Relaxed point defects in Sm6Cu16Al7 (Fm-3m)

Each is one defect in a periodic cell, named by the atoms that it adds and removes. Nearby atoms may have rearranged, and its site needn't be the most stable one. Unless it was free, the lattice is the bulk crystal's, which may come from another functional.

One interstitial O atom (Al7Cu16OSm6), relaxed in r2SCAN with the lattice free:
30
Lattice="6.1631 0 -6.1631 -6.1631 -6.1631 0 0 6.1631 -6.1631" pbc="T T T"
Al 3.057 3.054 -12.306
O 6.138 6.136 -12.306
Cu 2.148 2.145 -10.134
Cu 3.966 3.964 -10.134
Sm -0.025 -0.027 -9.77
Al 3.057 -0.027 -9.225
Al -0.025 3.054 -9.225
Al 6.138 3.054 -9.225
Al 3.057 6.136 -9.225
Cu 3.966 2.145 -8.316
Cu 2.148 3.964 -8.316
Cu -1.529 -1.531 -7.648
Cu 1.48 -1.531 -7.648
Cu -1.529 1.477 -7.648
Cu 1.48 1.477 -7.648
Sm -0.025 -3.654 -6.143
Sm -3.652 -0.027 -6.143
Al -0.025 -0.027 -6.143
Sm 3.602 -0.027 -6.143
Al 3.057 3.054 -6.143
Sm -0.025 3.6 -6.143
Cu -1.529 -1.531 -4.639
Cu 1.48 -1.531 -4.639
Cu -1.529 1.477 -4.639
Cu 1.48 1.477 -4.639
Cu -2.197 -4.018 -3.971
Cu -4.015 -2.2 -3.971
Sm -0.025 -0.027 -2.516
Cu -4.015 -4.018 -2.153
Cu -2.197 -2.2 -2.153
